Relaxed crystal structures

KTl2Bi (Fm-3m), relaxed in r2SCAN+rVV10:
{"group": "Fm-3m", "cell": {"a": 8}, "sites": [["K", "4a", 0, 0, 0], ["Tl", "8c", 0.25, 0.25, 0.25], ["Bi", "4b", 0.5, 0.5, 0.5]]}

Li2MgBi (Fm-3m), relaxed in r2SCAN+rVV10:
{"group": "Fm-3m", "cell": {"a": 6.907}, "sites": [["Mg", "4a", 0, 0, 0], ["Li", "8c", 0.25, 0.25, 0.25], ["Bi", "4b", 0.5, 0.5, 0.5]]}

Li2PbBi (Fm-3m), relaxed in r2SCAN+rVV10:
{"group": "Fm-3m", "cell": {"a": 7.126}, "sites": [["Pb", "4a", 0, 0, 0], ["Li", "8c", 0.25, 0.25, 0.25], ["Bi", "4b", 0.5, 0.5, 0.5]]}

NaLiBi2 (Fm-3m), relaxed in r2SCAN+rVV10:
{"group": "Fm-3m", "cell": {"a": 7.384}, "sites": [["Li", "4a", 0, 0, 0], ["Bi", "8c", 0.25, 0.25, 0.25], ["Na", "4b", 0.5, 0.5, 0.5]]}

Na2PbBi (Fm-3m), relaxed in r2SCAN+rVV10:
{"group": "Fm-3m", "cell": {"a": 7.586}, "sites": [["Pb", "4a", 0, 0, 0], ["Na", "8c", 0.25, 0.25, 0.25], ["Bi", "4b", 0.5, 0.5, 0.5]]}

Li2SnBi (Fm-3m), relaxed in r2SCAN+rVV10:
{"group": "Fm-3m", "cell": {"a": 7.024}, "sites": [["Sn", "4a", 0, 0, 0], ["Li", "8c", 0.25, 0.25, 0.25], ["Bi", "4b", 0.5, 0.5, 0.5]]}

NaTlBi2 (Fm-3m), relaxed in r2SCAN+rVV10:
{"group": "Fm-3m", "cell": {"a": 7.773}, "sites": [["Tl", "4a", 0, 0, 0], ["Bi", "8c", 0.25, 0.25, 0.25], ["Na", "4b", 0.5, 0.5, 0.5]]}

LiCaBi2 (Fm-3m), relaxed in r2SCAN:
{"group": "Fm-3m", "cell": {"a": 7.638}, "sites": [["Li", "4a", 0, 0, 0], ["Bi", "8c", 0.25, 0.25, 0.25], ["Ca", "4b", 0.5, 0.5, 0.5]]}

Li2HgBi (Fm-3m), relaxed in r2SCAN+rVV10:
{"group": "Fm-3m", "cell": {"a": 6.85}, "sites": [["Hg", "4a", 0, 0, 0], ["Li", "8c", 0.25, 0.25, 0.25], ["Bi", "4b", 0.5, 0.5, 0.5]]}

K2HgBi (I4/mmm), relaxed in r2SCAN:
{"group": "I4/mmm", "cell": {"a": 6.539, "c": 6.609}, "sites": [["K", "4d", 0, 0.5, 0.25], ["Hg", "2a", 0, 0, 0], ["Bi", "2b", 0, 0, 0.5]]}

Na2HgBi (Fm-3m), relaxed in r2SCAN+rVV10:
{"group": "Fm-3m", "cell": {"a": 7.42}, "sites": [["Hg", "4a", 0, 0, 0], ["Na", "8c", 0.25, 0.25, 0.25], ["Bi", "4b", 0.5, 0.5, 0.5]]}

Li2InBi (Fm-3m), relaxed in r2SCAN+rVV10:
{"group": "Fm-3m", "cell": {"a": 7.029}, "sites": [["In", "4a", 0, 0, 0], ["Li", "8c", 0.25, 0.25, 0.25], ["Bi", "4b", 0.5, 0.5, 0.5]]}

Li2PbBi (I4/mmm), no spin, relaxed in r2SCAN+rVV10:
{"group": "I4/mmm", "cell": {"a": 4.693, "c": 8.371}, "sites": [["Li", "4d", 0, 0.5, 0.25], ["Pb", "2a", 0, 0, 0], ["Bi", "2b", 0, 0, 0.5]]}
